Relaxed point defects in V3Ga2C (P4132)

Each is one defect in a periodic cell, named by the atoms that it adds and removes. Nearby atoms may have rearranged, and its site needn't be the most stable one. Unless it was free, the lattice is the bulk crystal's, which may come from another functional.

One interstitial Be atom (BeC16Ga32V48), relaxed in r2SCAN with the lattice free:
97
Lattice="6.612 6.6452 6.5932 -6.5968 6.6406 -6.6039 -6.6256 6.6299 6.6221" pbc="T T T"
Ga -6.162 7.063 -6.153
V -5.775 7.989 -3.586
Ga -3.765 6.133 -2.803
C -7.428 7.472 -2.488
V -4.674 10.24 -2.509
V -6.887 9.122 -1.377
Ga -4.499 7.843 -1.205
V -1.919 6.911 -0.842
C -5.765 10.766 -0.848
Ga -2.833 2.861 -0.461
Ga -2.845 9.495 -0.486
V -4.126 5.254 -0.284
V -10.75 11.858 -0.296
V -4.129 11.88 -0.286
V -0.841 11.325 0.249
V -0.822 4.694 0.263
V -7.413 11.307 0.27
Ga -6.093 13.651 0.418
Ga -6.15 7.092 0.453
C -2.476 5.803 0.814
V -5.231 9.661 0.816
C -9.052 12.374 0.8
C -2.478 12.444 0.81
Ga -1.186 2.106 1.187
Ga -7.811 8.746 1.197
Ga -1.199 8.736 1.164
V -3.578 7.46 1.365
V -3.564 14.111 1.36
V -10.322 13.746 1.479
V -3.023 4.143 1.92
V -9.655 10.755 1.925
V -3.029 10.777 1.901
Ga -5.411 5.424 2.103
Ga 1.167 5.453 2.095
Ga -5.41 12.041 2.11
Ga 1.171 12.016 2.106
V -1.373 6.347 2.463
C -4.128 9.118 2.471
C 2.48 9.119 2.461
V -7.988 12.965 2.483
V -1.382 13.006 2.462
Ga -0.456 3.761 2.838
Ga -0.457 10.38 2.815
Ga -7.065 10.389 2.852
V -5.785 8.009 3.031
V 0.823 8.017 3.009
V -5.782 14.664 3.016
V -2.469 8.559 3.55
V -9.089 15.171 3.548
V -2.472 15.226 3.563
Ga -3.781 12.848 3.738
Ga -3.768 6.184 3.761
Ga 2.843 6.211 3.752
C -7.441 7.458 4.145
C -0.826 7.452 4.123
V -4.679 10.225 4.128
V 1.938 10.223 4.114
C -7.439 14.086 4.121
V -4.678 16.876 4.119
Ga -2.073 11.259 4.414
Ga -2.113 4.517 4.492
Ga 4.491 4.529 4.486
Ga -8.708 11.137 4.507
V 0.269 5.791 4.665
V -6.332 12.439 4.667
V 0.28 12.458 4.668
V -6.878 9.116 5.237
V -0.253 9.124 5.197
V -6.895 15.757 5.213
Ga 2.124 7.853 5.394
Ga -4.512 14.492 5.4
Ga -4.494 7.824 5.455
V -1.924 6.915 5.781
V 4.69 6.918 5.772
C -5.789 10.793 5.78
C 0.835 10.791 5.751
V -1.93 13.582 5.752
C -5.802 17.411 5.775
Ga -2.78 9.586 5.905
Ga -2.848 16.137 6.135
V -4.146 11.925 6.31
V -0.803 11.36 6.848
Ga -6.165 13.724 7.045
V -5.224 9.694 7.42
V 1.404 9.692 7.403
C -2.453 12.488 7.382
V -5.249 16.289 7.419
Ga -0.961 8.735 7.736
Be -3.01 9.031 7.887
V -3.581 14.105 7.978
V -3.102 11.028 8.597
C -4.139 9.094 9.065
C 2.475 9.131 9.063
V -1.362 13.012 9.074
Ga -0.478 10.434 9.448
V -2.48 15.214 10.185
V 0.265 12.435 11.275
